Relaxed structures from a DFT study of a single Ru adatom on Ru(0001) with Zn in a quarter of its top layer

They can include metastable forms and reference structures, such as a clean host or a free molecule. Learned potentials proposed many of the starting structures, and made any amorphous part.

A clean slab (Ru60Zn4, net moment 9.4 μB), relaxed in r2SCAN+rVV10 with the first 32 atoms held:
64
Lattice="10.7864 0 0 5.3932 9.3413 0 0 0 21.9" pbc="T T F"
Ru 0 0 2
Ru 2.696 0 2
Ru 5.393 0 2
Ru 8.089 0 2
Ru 1.348 2.335 2
Ru 4.045 2.335 2
Ru 6.741 2.335 2
Ru 9.438 2.335 2
Ru 2.696 4.67 2
Ru 5.393 4.67 2
Ru 8.089 4.67 2
Ru 10.786 4.67 2
Ru 4.045 7.006 2
Ru 6.741 7.006 2
Ru 9.438 7.006 2
Ru 12.134 7.006 2
Ru 2.696 1.557 4.127
Ru 5.393 1.557 4.127
Ru 8.089 1.557 4.127
Ru 10.786 1.557 4.127
Ru 4.045 3.892 4.127
Ru 6.741 3.892 4.127
Ru 9.438 3.892 4.127
Ru 12.134 3.892 4.127
Ru 5.393 6.227 4.127
Ru 8.089 6.227 4.127
Ru 10.786 6.227 4.127
Ru 13.483 6.227 4.127
Ru 6.741 8.563 4.127
Ru 9.438 8.563 4.127
Ru 12.134 8.563 4.127
Ru 14.831 8.563 4.127
Ru 0 0 6.235
Ru 2.696 0.024 6.23
Ru 5.393 0 6.235
Ru 8.089 0.024 6.23
Ru 1.369 2.323 6.23
Ru 4.023 2.323 6.23
Ru 6.763 2.323 6.23
Ru 9.417 2.323 6.23
Ru 2.696 4.67 6.235
Ru 5.393 4.695 6.23
Ru 8.089 4.67 6.235
Ru 10.786 4.695 6.23
Ru 4.066 6.993 6.23
Ru 6.72 6.993 6.23
Ru 9.459 6.993 6.23
Ru 12.113 6.993 6.23
Ru 5.393 1.565 8.299
Ru 10.786 1.565 8.299
Ru 4.051 3.888 8.299
Ru 6.734 3.888 8.299
Ru 9.445 3.888 8.299
Ru 12.128 3.888 8.299
Ru 8.089 6.235 8.299
Ru 13.483 6.235 8.299
Ru 6.748 8.559 8.299
Ru 9.431 8.559 8.299
Ru 12.141 8.559 8.299
Ru 14.824 8.559 8.299
Zn 2.696 1.557 8.556
Zn 8.089 1.557 8.556
Zn 5.393 6.227 8.556
Zn 10.786 6.227 8.556

A clean slab (Ru60Zn4), relaxed in PBEsol with the first 32 atoms held:
64
Lattice="10.7644 0 0 5.3822 9.3222 0 0 0 21.8553" pbc="T T F"
Ru 0 0 1.996
Ru 2.691 0 1.996
Ru 5.382 0 1.996
Ru 8.073 0 1.996
Ru 1.345 2.33 1.996
Ru 4.036 2.33 1.996
Ru 6.728 2.33 1.996
Ru 9.419 2.33 1.996
Ru 2.691 4.661 1.996
Ru 5.382 4.661 1.996
Ru 8.073 4.661 1.996
Ru 10.764 4.661 1.996
Ru 4.036 6.991 1.996
Ru 6.727 6.991 1.996
Ru 9.419 6.991 1.996
Ru 12.11 6.991 1.996
Ru 2.691 1.553 4.118
Ru 5.382 1.553 4.118
Ru 8.073 1.553 4.118
Ru 10.764 1.553 4.118
Ru 4.036 3.884 4.118
Ru 6.728 3.884 4.118
Ru 9.419 3.884 4.118
Ru 12.11 3.884 4.118
Ru 5.382 6.215 4.118
Ru 8.073 6.215 4.118
Ru 10.764 6.215 4.118
Ru 13.455 6.215 4.118
Ru 6.727 8.545 4.118
Ru 9.419 8.545 4.118
Ru 12.11 8.545 4.118
Ru 14.801 8.545 4.118
Ru 0 0 6.228
Ru 2.691 0.019 6.217
Ru 5.382 0 6.228
Ru 8.073 0.019 6.217
Ru 1.362 2.321 6.217
Ru 4.019 2.321 6.217
Ru 6.744 2.321 6.217
Ru 9.402 2.321 6.217
Ru 2.691 4.661 6.228
Ru 5.382 4.68 6.217
Ru 8.073 4.661 6.228
Ru 10.764 4.68 6.217
Ru 4.053 6.982 6.217
Ru 6.711 6.982 6.217
Ru 9.435 6.982 6.217
Ru 12.093 6.982 6.217
Ru 5.382 1.557 8.284
Ru 10.764 1.557 8.284
Ru 4.039 3.882 8.284
Ru 6.725 3.882 8.284
Ru 9.421 3.882 8.284
Ru 12.107 3.882 8.284
Ru 8.073 6.218 8.284
Ru 13.455 6.218 8.284
Ru 6.73 8.543 8.284
Ru 9.416 8.543 8.284
Ru 12.113 8.543 8.284
Ru 14.798 8.543 8.284
Zn 2.691 1.553 8.53
Zn 8.073 1.553 8.53
Zn 5.382 6.215 8.53
Zn 10.764 6.215 8.53

A clean slab (Ru60Zn4), relaxed in RPBE with the first 32 atoms held:
64
Lattice="10.9376 0 0 5.4688 9.4723 0 0 0 22.207" pbc="T T F"
Ru 0 0 2.028
Ru 2.734 0 2.028
Ru 5.469 0 2.028
Ru 8.203 0 2.028
Ru 1.367 2.368 2.028
Ru 4.101 2.368 2.028
Ru 6.836 2.368 2.028
Ru 9.57 2.368 2.028
Ru 2.734 4.736 2.028
Ru 5.468 4.736 2.028
Ru 8.203 4.736 2.028
Ru 10.937 4.736 2.028
Ru 4.101 7.104 2.028
Ru 6.836 7.104 2.028
Ru 9.57 7.104 2.028
Ru 12.305 7.104 2.028
Ru 2.734 1.578 4.184
Ru 5.468 1.578 4.184
Ru 8.203 1.578 4.184
Ru 10.937 1.578 4.184
Ru 4.101 3.947 4.184
Ru 6.836 3.947 4.184
Ru 9.57 3.947 4.184
Ru 12.305 3.947 4.184
Ru 5.468 6.315 4.184
Ru 8.203 6.315 4.184
Ru 10.937 6.315 4.184
Ru 13.672 6.315 4.184
Ru 6.836 8.683 4.184
Ru 9.57 8.683 4.184
Ru 12.304 8.683 4.184
Ru 15.039 8.683 4.184
Ru 0 0 6.328
Ru 2.734 0.023 6.314
Ru 5.469 0 6.328
Ru 8.203 0.023 6.314
Ru 1.387 2.356 6.314
Ru 4.082 2.356 6.314
Ru 6.855 2.356 6.314
Ru 9.55 2.356 6.314
Ru 2.734 4.736 6.328
Ru 8.203 4.736 6.328
Ru 5.468 4.759 6.314
Ru 10.937 4.759 6.314
Ru 4.121 7.093 6.314
Ru 6.816 7.093 6.314
Ru 9.59 7.093 6.314
Ru 12.285 7.093 6.314
Ru 5.468 1.582 8.41
Ru 10.937 1.582 8.41
Ru 4.104 3.945 8.41
Ru 6.833 3.945 8.41
Ru 9.573 3.945 8.41
Ru 12.302 3.945 8.41
Ru 8.203 6.318 8.41
Ru 13.672 6.318 8.41
Ru 6.839 8.681 8.41
Ru 9.567 8.681 8.41
Ru 12.307 8.681 8.41
Ru 15.036 8.681 8.41
Zn 2.734 1.578 8.71
Zn 8.203 1.578 8.71
Zn 5.468 6.315 8.71
Zn 10.937 6.315 8.71
